Relaxed structures from a DFT study of gaseous ZrHCl2; name: dichlorohydridozirconium

They can include metastable forms and fragments. An ion may have rearranged or come apart. Learned potentials proposed many of the starting structures.

The neutral form of ZrHCl2 (2 Cl, 1 H and 1 Zr atoms, doublet), relaxed in ωB97X-D3(BJ):
4
pbc="F F F"
Zr -0.014 0.025 -0.058
H -0.415 0.801 -1.703
Cl -1.711 0.006 1.546
Cl 2.14 -0.833 0.215

The cation of ZrHCl2 (2 Cl, 1 H and 1 Zr atoms, charge +1, singlet), relaxed in ωB97X-D3(BJ):
4
pbc="F F F"
Zr -0.245 -0.391 -0.456
H -0.097 1.275 -1.075
Cl -1.518 -0.072 1.356
Cl 1.86 -0.812 0.175

The anion of ZrHCl2 (2 Cl, 1 H and 1 Zr atoms, charge -1, triplet), relaxed in ωB97X-D3(BJ):
4
pbc="F F F"
Zr 0.009 -0.013 0.031
H -0.521 0.763 -1.652
Cl -1.817 0.045 1.66
Cl 2.329 -0.794 -0.04
